Relaxed point defects in Al6MgSiAs8 (P-421m)

Each is one defect in a periodic cell, named by the atoms that it adds and removes. Nearby atoms may have rearranged, and its site needn't be the most stable one. Unless it was free, the lattice is the bulk crystal's, which may come from another functional.

Al in place of one Mg atom (Al97As128Mg15Si16, charge +1), relaxed in r2SCAN:
256
Lattice="11.4433 11.4433 0 -11.4433 11.4433 0 0 0 22.4739" pbc="T T T"
Al 2.852 8.58 0.01
Al 0.001 11.445 0.001
Al 5.724 11.451 0.01
Al -2.859 14.305 0.001
Al 2.859 14.303 0.001
Al -5.724 17.156 0.01
Al -0.001 17.163 0.001
Al -2.853 20.028 0.01
As 1.477 4.338 1.436
As -4.186 4.397 1.38
As -1.537 7.047 1.38
As 4.137 6.997 1.389
As -9.907 10.118 1.381
As -4.184 10.12 1.398
As 1.541 10.126 1.39
As 7.307 10.168 1.39
As -7.258 12.767 1.38
As -1.542 12.762 1.386
As 4.178 12.763 1.39
As 9.965 12.826 1.435
As -4.178 15.845 1.39
As 1.542 15.846 1.386
As -1.541 18.482 1.39
As 4.183 18.488 1.398
Mg 0 8.59 2.743
Mg 5.722 8.582 2.71
Mg -5.714 14.304 2.743
Mg 0 14.304 2.74
Mg 5.714 14.304 2.743
Mg 0 20.017 2.743
Al -0.001 2.86 2.772
Si -2.847 5.707 2.793
Mg -5.722 8.582 2.761
Si -2.859 11.445 2.83
Si 2.859 11.445 2.833
Si -8.597 11.458 2.794
Si -2.859 17.163 2.833
Si 2.859 17.163 2.83
Si 2.838 5.699 2.871
Si 8.605 11.465 2.872
As -1.445 4.306 4.174
As 4.232 4.351 4.21
As -4.194 7.055 4.199
As 1.49 7.093 4.21
As -7.249 10.11 4.198
As -1.496 10.078 4.2
As 4.233 10.071 4.187
As 9.953 10.071 4.21
As -4.226 12.808 4.201
As 1.495 12.809 4.201
As 7.211 12.814 4.21
As -9.999 12.859 4.173
As -1.495 15.799 4.201
As 4.226 15.8 4.201
As -4.233 18.537 4.187
As 1.496 18.53 4.201
Al 2.857 2.889 5.617
Al 0.029 5.718 5.617
Al 5.729 5.731 5.61
Al -2.854 8.579 5.6
Al 2.87 8.59 5.61
Al 8.573 8.575 5.61
Al -0.001 11.446 5.603
Al 5.714 11.433 5.61
Al 11.414 11.447 5.617
Al -5.725 11.45 5.6
Al -2.858 14.303 5.603
Al 2.858 14.304 5.603
Al 8.586 14.275 5.617
Al 0.001 17.162 5.603
Al 5.724 17.157 5.6
Al 2.853 20.029 5.6
As -1.401 1.46 7.034
As 1.401 4.261 7.034
As -7.119 7.185 6.999
As -1.401 7.165 7.002
As 4.321 7.182 7.014
As -4.325 9.979 6.999
As 1.401 9.984 7.007
As 7.122 9.983 7.015
As -7.139 12.904 7.002
As -1.402 12.902 7.011
As 4.32 12.903 7.007
As -4.32 15.705 7.007
As 1.402 15.706 7.011
As 7.139 15.704 7.002
As -1.401 18.624 7.007
As 1.4 21.443 7.002
Al -2.862 5.722 8.392
Al 2.868 5.729 8.399
Al -8.582 11.442 8.391
Al -2.863 11.441 8.379
Al 2.86 11.444 8.387
Al 8.575 11.436 8.4
Al -2.86 17.164 8.387
Al 2.863 17.167 8.379
Al 0 2.861 8.481
Al -5.722 8.582 8.452
Al 0.005 8.576 8.451
Al 5.722 8.582 8.463
Al -5.728 14.309 8.451
Al 0 14.304 8.455
Al 5.728 14.299 8.451
Al -0.005 20.032 8.451
As -1.447 4.308 9.836
As 4.277 4.303 9.833
As -4.279 7.14 9.828
As 1.442 7.138 9.833
As -7.164 10.025 9.828
As -1.444 10.02 9.819
As 4.277 10.027 9.829
As 10.001 10.027 9.833
As -9.996 12.857 9.836
As -4.284 12.86 9.819
As 1.443 12.861 9.826
As 7.166 12.862 9.833
As -1.444 15.748 9.826
As 4.284 15.748 9.819
As -4.277 18.581 9.829
As 1.444 18.588 9.819
Al 0 -0.002 11.246
Al -2.862 2.86 11.246
Al 2.862 2.861 11.246
Al -5.723 5.722 11.239
Al 0 5.723 11.246
Al -8.582 8.58 11.239
Al -2.861 8.584 11.239
Al 2.861 8.584 11.241
Al -5.72 11.443 11.239
Al -0.001 11.441 11.234
Al 5.719 11.443 11.241
Al -2.863 14.303 11.234
Al 2.863 14.304 11.234
Al -5.72 17.164 11.241
Al 0 17.167 11.234
Al -2.861 20.023 11.241
As -7.14 7.164 12.649
As -1.417 7.169 12.648
As 4.306 7.167 12.646
As -4.303 10.001 12.649
As 1.415 9.999 12.646
As 7.137 9.998 12.646
As -7.135 12.887 12.648
As -1.416 12.888 12.643
As 4.305 12.889 12.646
As -4.305 15.719 12.646
As 1.416 15.72 12.643
As 7.135 15.721 12.648
As -1.415 18.609 12.646
As 1.417 21.439 12.648
As -1.417 1.443 12.65
As 1.417 4.278 12.65
Al -2.863 5.723 14.018
Al 2.863 5.724 14.019
Al -8.581 11.441 14.018
Al -2.858 11.446 14.022
Al 2.859 11.445 14.019
Al 8.58 11.441 14.019
Al -2.859 17.163 14.019
Al 2.858 17.162 14.022
Al 0 2.861 14.093
Al -5.722 8.582 14.094
Al 0.001 8.584 14.094
Al 5.722 8.582 14.095
Al -5.72 14.304 14.094
Al 0 14.304 14.096
Al 5.72 14.304 14.094
Al 0 20.024 14.094
As -1.462 4.322 15.46
As 4.263 4.324 15.464
As -4.261 7.122 15.466
As 1.463 7.124 15.464
As -7.182 10.043 15.466
As -1.459 10.043 15.467
As 4.259 10.045 15.464
As 9.98 10.041 15.464
As -9.982 12.843 15.461
As -4.261 12.846 15.468
As 1.462 12.842 15.471
As 7.18 12.841 15.464
As -1.462 15.767 15.471
As 4.26 15.763 15.467
As -4.259 18.563 15.464
As 1.458 18.565 15.467
Al 0 -0.001 16.865
Al -2.862 2.861 16.865
Al 2.862 2.86 16.865
Al -0.001 5.723 16.865
Al 5.723 5.722 16.874
Al -8.583 8.581 16.872
Al -2.861 8.584 16.872
Al 2.862 8.584 16.874
Al 8.582 8.581 16.874
Al -5.72 11.443 16.872
Al 0.001 11.44 16.881
Al 5.72 11.442 16.874
Al -2.864 14.305 16.881
Al 2.864 14.303 16.881
Al -0.001 17.168 16.881
Al 5.72 17.164 16.872
As -1.368 1.493 18.266
As 1.367 4.228 18.266
As -7.089 7.215 18.277
As -1.365 7.213 18.272
As 4.359 7.22 18.277
As -4.354 9.95 18.277
As 1.369 9.942 18.288
As 7.083 9.944 18.276
As -7.091 12.939 18.272
As -1.367 12.937 18.281
As 4.363 12.935 18.288
As -4.363 15.673 18.288
As 1.367 15.671 18.281
As 7.091 15.669 18.272
As -1.369 18.667 18.288
As 1.365 21.395 18.272
Si 0 2.861 19.622
Si -5.722 8.582 19.638
Si -0.003 8.571 19.648
Si -5.734 14.302 19.648
Si 0 14.304 19.645
Si 5.733 14.306 19.648
Si 0.002 20.038 19.648
Mg -2.868 5.728 19.722
Mg 2.863 5.724 19.72
Si 5.721 8.582 19.651
Mg -8.576 11.437 19.722
Mg -2.861 11.443 19.737
Mg 2.865 11.438 19.745
Mg 8.58 11.441 19.719
Mg -2.866 17.169 19.745
Mg 2.86 17.164 19.737
As 1.318 1.543 21.07
As -1.318 4.179 21.07
As 1.324 7.248 21.099
As -4.404 7.265 21.086
As 7.035 7.269 21.109
As -7.04 9.901 21.086
As -1.315 9.896 21.093
As 4.408 9.896 21.109
As -4.408 12.99 21.092
As 1.319 12.985 21.089
As 7.056 12.98 21.099
As -7.056 15.628 21.098
As -1.319 15.623 21.089
As 4.407 15.619 21.092
As 1.314 18.712 21.092
As -1.325 21.36 21.099
Al -2.855 2.885 22.467
Al -5.729 5.731 22.469
Al -0.025 5.716 22.467
Al -8.574 8.575 22.469
Al -2.87 8.59 22.469
Al -11.419 11.448 22.466
Al -5.715 11.434 22.469
Al -8.588 14.28 22.467

Mg in place of one Al atom (Al95As128Mg17Si16, charge -1), relaxed in r2SCAN:
256
Lattice="11.4433 11.4433 0 -11.4433 11.4433 0 0 0 22.4739" pbc="T T T"
Al -5.721 5.721 0.001
Al 5.721 5.722 0
Al -8.582 8.583 0.002
Al -2.861 8.581 0.002
Al 2.862 8.581 0
Al 8.582 8.583 0
Al -5.722 11.443 0.001
Al 0 11.448 0.008
Al 5.723 11.442 0
Al -2.856 14.304 0.008
Al 2.856 14.304 0.008
Al 0 17.16 0.008
As -4.178 4.401 1.387
As 1.542 4.402 1.383
As -1.54 7.039 1.387
As 4.181 7.041 1.388
As -9.902 10.126 1.387
As -4.18 10.123 1.387
As 1.543 10.125 1.388
As 7.263 10.124 1.389
As -7.265 12.763 1.387
As -1.54 12.764 1.396
As 4.179 12.761 1.388
As 9.902 12.762 1.383
As -4.179 15.847 1.388
As 1.54 15.844 1.396
As -1.543 18.483 1.388
As 4.181 18.485 1.387
Mg 0 2.861 2.74
Mg -5.721 8.582 2.741
Mg 0 8.582 2.74
Mg 5.722 8.582 2.741
Mg -5.722 14.304 2.74
Mg 0 14.304 2.743
Mg 5.722 14.304 2.74
Mg 0 20.026 2.741
Si -2.859 5.72 2.83
Si 2.86 5.72 2.829
Si -8.584 11.445 2.83
Si -2.862 11.441 2.83
Si 2.863 11.441 2.831
Si 8.584 11.444 2.829
Si -2.863 17.167 2.831
Si 2.863 17.167 2.83
As -1.494 4.355 4.201
As 4.225 4.355 4.199
As -4.227 7.087 4.198
As 1.494 7.085 4.199
As -7.217 10.077 4.198
As -1.496 10.078 4.199
As 4.227 10.076 4.2
As 9.949 10.079 4.199
As -9.949 12.81 4.201
As -4.226 12.808 4.2
As 1.495 12.809 4.194
As 7.219 12.81 4.199
As -1.495 15.799 4.194
As 4.227 15.8 4.199
As -4.227 18.531 4.2
As 1.496 18.53 4.199
Al 0 0 5.607
Al -2.86 2.86 5.607
Al 2.86 2.861 5.607
Al -5.72 5.722 5.603
Al 0 5.721 5.607
Al 5.721 5.721 5.6
Al -8.581 8.584 5.603
Al -2.862 8.581 5.603
Al 2.861 8.581 5.601
Al 8.583 8.583 5.601
Al -5.723 11.442 5.603
Al 0 11.446 5.597
Al 5.722 11.443 5.6
Al -2.857 14.304 5.597
Al 2.857 14.304 5.597
Al 0 17.161 5.597
As -1.399 1.462 7.012
As 1.399 4.259 7.012
As -7.122 7.182 7.011
As -1.404 7.182 7.01
As 4.322 7.182 7.006
As -4.321 9.983 7.011
As 1.401 9.99 7
As 7.121 9.982 7.006
As -7.121 12.9 7.01
As -1.4 12.904 7.008
As 4.314 12.903 7
As -4.314 15.705 7
As 1.4 15.704 7.008
As 7.122 15.708 7.01
As -1.401 18.618 7
As 1.404 21.426 7.01
Al -2.855 5.715 8.393
Al 2.862 5.723 8.383
Al 0.002 8.59 8.444
Al -8.589 11.449 8.393
Al -2.86 11.443 8.385
Al 2.86 11.444 8.38
Al 8.581 11.441 8.383
Al -5.713 14.307 8.445
Al 5.713 14.301 8.444
Al -2.86 17.164 8.38
Al 2.86 17.164 8.385
Al -0.003 20.017 8.445
Al 0 2.86 8.47
Al -5.721 8.582 8.461
Al 5.722 8.582 8.453
Al 0 14.304 8.456
As -1.444 4.304 9.837
As 4.297 4.306 9.807
As -4.277 7.138 9.829
As 1.445 7.158 9.807
As -7.166 10.027 9.829
As -1.443 10.025 9.824
As 4.276 10.028 9.822
As 9.998 10.007 9.807
As -10 12.86 9.838
As -4.279 12.861 9.824
As 1.444 12.86 9.828
As 7.146 12.859 9.807
As -1.444 15.748 9.828
As 4.279 15.748 9.824
As -4.276 18.58 9.822
As 1.444 18.583 9.824
Al 2.864 2.891 11.233
Al -5.715 5.714 11.243
Al 0.03 5.725 11.233
Al 5.721 5.722 11.234
Al -8.589 8.588 11.243
Al -2.853 8.576 11.243
Al 2.862 8.581 11.234
Al 8.581 8.583 11.234
Al 0 11.44 11.238
Al 5.722 11.442 11.234
Al 11.413 11.439 11.233
Al -5.728 11.45 11.243
Al -2.864 14.304 11.238
Al 2.864 14.304 11.238
Al 8.579 14.274 11.233
Al 0.001 17.167 11.238
As 1.462 4.323 12.598
As -7.136 7.167 12.64
As -1.416 7.157 12.646
As 4.318 7.178 12.643
As -4.306 9.997 12.64
As 1.415 9.997 12.647
As 7.126 9.987 12.643
As 9.981 12.842 12.597
As -7.147 12.888 12.646
As -1.417 12.887 12.647
As 4.307 12.889 12.647
As -4.307 15.719 12.647
As 1.418 15.721 12.647
As 7.148 15.72 12.646
As -1.414 18.611 12.647
As 1.416 21.451 12.646
Al -2.869 5.729 14.047
Al 2.862 5.723 13.986
Al -8.574 11.435 14.047
Al -2.865 11.439 14.019
Al 2.865 11.439 14.016
Al 8.581 11.442 13.986
Al -2.865 17.169 14.016
Al 2.865 17.169 14.019
Mg 0 2.86 14.127
Al -5.721 8.582 14.094
Al 0 8.57 14.092
Al 5.722 8.582 14.088
Al -5.734 14.303 14.092
Al 0 14.304 14.092
Al 5.735 14.304 14.092
Al 0.001 20.038 14.092
As 4.252 4.321 15.463
As -1.527 4.388 15.535
As -4.279 7.14 15.464
As 1.461 7.112 15.463
As -7.164 10.025 15.464
As -1.459 10.042 15.462
As 4.262 10.042 15.469
As 9.983 10.053 15.463
As -9.915 12.776 15.535
As -4.262 12.844 15.462
As 1.462 12.842 15.461
As 7.192 12.843 15.463
As -1.462 15.766 15.461
As 4.263 15.764 15.462
As -4.262 18.566 15.469
As 1.46 18.566 15.462
Al -2.869 2.886 16.881
Al -5.72 5.723 16.874
Al -0.025 5.729 16.881
Al 5.716 5.714 16.867
Al -8.58 8.583 16.875
Al -2.862 8.581 16.874
Al 2.853 8.576 16.867
Al 8.59 8.588 16.867
Al -11.417 11.435 16.881
Al -5.722 11.441 16.874
Al 0.001 11.441 16.871
Al 5.728 11.451 16.867
Al -8.574 14.278 16.881
Al -2.863 14.304 16.871
Al 2.863 14.304 16.871
Al 0 17.167 16.871
As -1.365 1.495 18.266
As 1.366 4.226 18.266
As -7.088 7.215 18.281
As -1.361 7.238 18.293
As 4.354 7.215 18.274
As -4.354 9.95 18.281
As 7.089 9.95 18.274
As 1.369 9.953 18.278
As -7.066 12.943 18.293
As -1.366 12.938 18.274
As 4.351 12.935 18.278
As -4.35 15.673 18.278
As 1.367 15.67 18.274
As 7.066 15.665 18.293
As -1.369 18.655 18.278
As 1.361 21.37 18.294
Si 0 2.861 19.63
Si -5.721 8.582 19.646
Si 5.722 8.582 19.638
Si 0 14.304 19.642
Mg -2.859 5.72 19.723
Mg 2.855 5.715 19.726
Si -0.002 8.598 19.652
Mg -8.583 11.444 19.723
Mg -2.86 11.444 19.737
Mg 2.861 11.443 19.735
Mg 8.589 11.449 19.726
Si -5.706 14.302 19.652
Si 5.706 14.306 19.652
Mg -2.86 17.164 19.735
Mg 2.86 17.164 19.737
Si 0.002 20.01 19.652
As 1.318 1.543 21.083
As -1.317 4.178 21.084
As -4.401 7.262 21.089
As 1.319 7.269 21.088
As 7.039 7.265 21.089
As -7.042 9.903 21.089
As -1.317 9.91 21.101
As 4.405 9.9 21.089
As -4.393 12.987 21.101
As 1.317 12.987 21.092
As 7.036 12.985 21.088
As -7.035 15.623 21.088
As -1.317 15.621 21.092
As 4.394 15.621 21.101
As 1.318 18.698 21.101
As -1.319 21.34 21.088
Al 0.001 0 22.468
Al -2.86 2.861 22.468
Al 2.861 2.86 22.468
Al 0 5.721 22.468

Al in place of one Si atom (Al97As128Mg16Si15, charge -1), relaxed in r2SCAN:
256
Lattice="11.4433 11.4433 0 -11.4433 11.4433 0 0 0 22.4739" pbc="T T T"
Al -2.86 2.902 0.016
Al -5.716 5.72 0.004
Al -0.041 5.72 0.016
Al -8.584 8.588 0.004
Al -2.859 8.576 0.004
Al -11.402 11.444 0.016
Al -5.728 11.444 0.004
Al -8.583 14.263 0.016
As -4.203 4.408 1.423
As 1.546 4.406 1.381
As 4.182 7.042 1.388
As -1.547 7.063 1.423
As -9.896 10.101 1.423
As -4.18 10.124 1.385
As 1.542 10.121 1.386
As 7.262 10.122 1.389
As -7.241 12.756 1.423
As -1.543 12.761 1.384
As 4.183 12.762 1.386
As 9.898 12.758 1.38
As -4.183 15.846 1.386
As 1.543 15.846 1.384
As -1.542 18.487 1.386
As 4.179 18.483 1.385
Mg 0 2.86 2.723
Mg -5.722 8.582 2.74
Mg 5.721 8.582 2.738
Mg 0 14.304 2.736
Si -2.869 5.73 2.842
Si 2.857 5.717 2.823
Mg 0.004 8.591 2.757
Si -8.574 11.435 2.842
Si -2.862 11.442 2.829
Si 2.86 11.444 2.824
Si 8.586 11.447 2.823
Mg -5.713 14.307 2.757
Mg 5.713 14.3 2.757
Si -2.86 17.164 2.824
Si 2.862 17.165 2.829
Mg -0.004 20.017 2.757
As -1.494 4.355 4.198
As 4.225 4.361 4.203
As -4.233 7.094 4.213
As 1.5 7.086 4.203
As -7.21 10.071 4.213
As -1.498 10.083 4.208
As 4.225 10.079 4.199
As 9.943 10.079 4.203
As -9.949 12.809 4.198
As -4.221 12.806 4.208
As 1.494 12.809 4.199
As 7.218 12.803 4.203
As -1.495 15.799 4.199
As 4.221 15.801 4.208
As -4.225 18.528 4.199
As 1.497 18.525 4.208
Al 0.001 0 5.598
Al -2.861 2.861 5.598
Al 2.86 2.86 5.598
Al -5.724 5.722 5.607
Al -0.001 5.721 5.598
Al 5.721 5.722 5.601
Al -8.582 8.581 5.607
Al -2.861 8.584 5.607
Al 2.861 8.582 5.601
Al 8.582 8.582 5.601
Al -5.72 11.443 5.607
Al -0.001 11.446 5.603
Al 5.722 11.443 5.601
Al -2.858 14.303 5.603
Al 2.857 14.305 5.603
Al 0.001 17.162 5.603
As -1.4 1.461 7.009
As 1.4 4.261 7.009
As -7.123 7.181 7.015
As -1.4 7.181 7.012
As 4.322 7.182 7.011
As -4.32 9.984 7.015
As 1.4 9.984 7.01
As 7.122 9.982 7.011
As -7.123 12.904 7.012
As -1.4 12.904 7.014
As 4.319 12.904 7.01
As -4.32 15.704 7.01
As 1.4 15.704 7.014
As 7.123 15.704 7.012
As -1.4 18.624 7.01
As 1.4 21.427 7.012
Al -2.86 5.721 8.384
Al 2.86 5.721 8.381
Al -8.583 11.444 8.385
Al -2.861 11.443 8.384
Al 2.86 11.443 8.381
Al 8.583 11.444 8.381
Al -2.861 17.164 8.381
Al 2.861 17.164 8.384
Al 0 2.861 8.455
Al -5.722 8.582 8.457
Al 0 8.582 8.455
Al 5.721 8.582 8.454
Al -5.722 14.304 8.455
Al 0 14.304 8.453
Al 5.722 14.303 8.455
Al -0.001 20.026 8.455
As -1.443 4.304 9.83
As 4.277 4.305 9.827
As -4.279 7.139 9.828
As 1.444 7.138 9.827
As -7.165 10.026 9.828
As -1.443 10.028 9.828
As 4.277 10.027 9.824
As 9.999 10.027 9.827
As -10 12.861 9.83
As -4.276 12.861 9.828
As 1.441 12.862 9.823
As 7.166 12.86 9.827
As -1.442 15.746 9.822
As 4.276 15.747 9.828
As -4.277 18.581 9.824
As 1.443 18.58 9.828
Al -0.001 0 11.241
Al -2.861 2.86 11.241
Al 2.861 2.861 11.241
Al -5.722 5.722 11.237
Al 0.001 5.721 11.241
Al 5.723 5.722 11.235
Al -8.582 8.582 11.237
Al -2.862 8.583 11.237
Al 2.861 8.583 11.235
Al 8.582 8.581 11.235
Al -5.721 11.443 11.237
Al 0.002 11.447 11.235
Al 5.72 11.442 11.235
Al -2.857 14.306 11.234
Al 2.857 14.302 11.234
Al -0.002 17.161 11.235
As -1.416 1.445 12.646
As 1.416 4.276 12.646
As -7.139 7.165 12.647
As -1.419 7.168 12.643
As 4.31 7.17 12.639
As -4.305 9.999 12.647
As 1.418 10.006 12.638
As 7.133 9.994 12.639
As -7.136 12.885 12.643
As -1.415 12.89 12.645
As 4.298 12.886 12.638
As -4.298 15.722 12.638
As 1.414 15.718 12.645
As 7.135 15.723 12.643
As -1.418 18.602 12.638
As 1.419 21.44 12.643
Al -2.856 5.716 14.023
Al 2.865 5.726 14.013
Al -8.588 11.448 14.023
Al -2.86 11.444 14.021
Al 2.861 11.442 14.02
Al 8.578 11.438 14.013
Al -2.862 17.165 14.02
Al 2.859 17.163 14.021
Al 0 2.861 14.103
Al -5.722 8.582 14.097
Al 0.002 8.591 14.08
Al 5.722 8.582 14.095
Al -5.713 14.306 14.081
Al 0 14.304 14.097
Al 5.713 14.302 14.08
Al -0.002 20.017 14.08
As 4.282 4.323 15.436
As 1.462 7.143 15.436
As 9.981 10.022 15.436
As 7.161 12.842 15.436
As -1.462 4.323 15.464
As -4.261 7.121 15.463
As -7.183 10.044 15.463
As -1.46 10.042 15.462
As 4.261 10.043 15.466
As -9.981 12.842 15.464
As -4.262 12.844 15.461
As 1.461 12.843 15.467
As -1.462 15.765 15.467
As 4.262 15.764 15.461
As -4.262 18.565 15.466
As 1.46 18.566 15.462
Al 2.862 2.895 16.857
Al -5.715 5.715 16.878
Al 0.034 5.722 16.856
Al 5.716 5.72 16.871
Al -8.589 8.589 16.879
Al -2.855 8.575 16.879
Al 2.859 8.576 16.871
Al 8.584 8.588 16.871
Al -5.729 11.449 16.879
Al 0.001 11.438 16.876
Al 5.727 11.444 16.871
Al 11.408 11.442 16.857
Al -2.866 14.305 16.876
Al 2.866 14.303 16.876
Al 8.581 14.269 16.856
Al -0.001 17.17 16.876
As -1.402 1.459 18.213
As 1.401 4.262 18.213
As -7.084 7.22 18.272
As -1.36 7.204 18.267
As 4.352 7.212 18.28
As -4.359 9.944 18.272
As 1.366 9.944 18.278
As 7.092 9.952 18.28
As -7.1 12.944 18.267
As -1.368 12.936 18.276
As 4.359 12.937 18.278
As -4.359 15.67 18.278
As 1.367 15.672 18.275
As 7.099 15.663 18.267
As -1.367 18.663 18.278
As 1.359 21.404 18.267
Al 0 2.861 19.628
Si 0 8.569 19.644
Si 5.721 8.582 19.632
Si -5.735 14.304 19.644
Si 0 14.304 19.643
Si 5.735 14.304 19.644
Si 0 20.039 19.644
Mg 2.845 5.705 19.717
Si -5.722 8.582 19.653
Mg -2.865 11.438 19.735
Mg 2.865 11.439 19.734
Mg 8.599 11.459 19.717
Mg -2.865 17.169 19.733
Mg 2.865 17.169 19.735
Mg -2.844 5.705 19.752
Mg -8.599 11.459 19.753
As 1.343 1.517 21.138
As -1.344 4.204 21.138
As -4.399 7.259 21.085
As 1.31 7.25 21.097
As 7.036 7.268 21.089
As -7.045 9.905 21.085
As -1.32 9.896 21.085
As 4.407 9.897 21.089
As -4.408 12.984 21.085
As 1.319 12.984 21.087
As 7.053 12.994 21.097
As -7.053 15.613 21.097
As -1.32 15.623 21.087
As 4.407 15.623 21.085
As 1.319 18.712 21.085
As -1.31 21.357 21.097
Al 5.713 5.717 22.466
Al 2.856 8.573 22.466
Al 8.587 8.591 22.467
Al -0.002 11.438 22.471
Al 5.73 11.447 22.466
Al -2.866 14.302 22.471
Al 2.866 14.305 22.471
Al 0.002 17.17 22.471
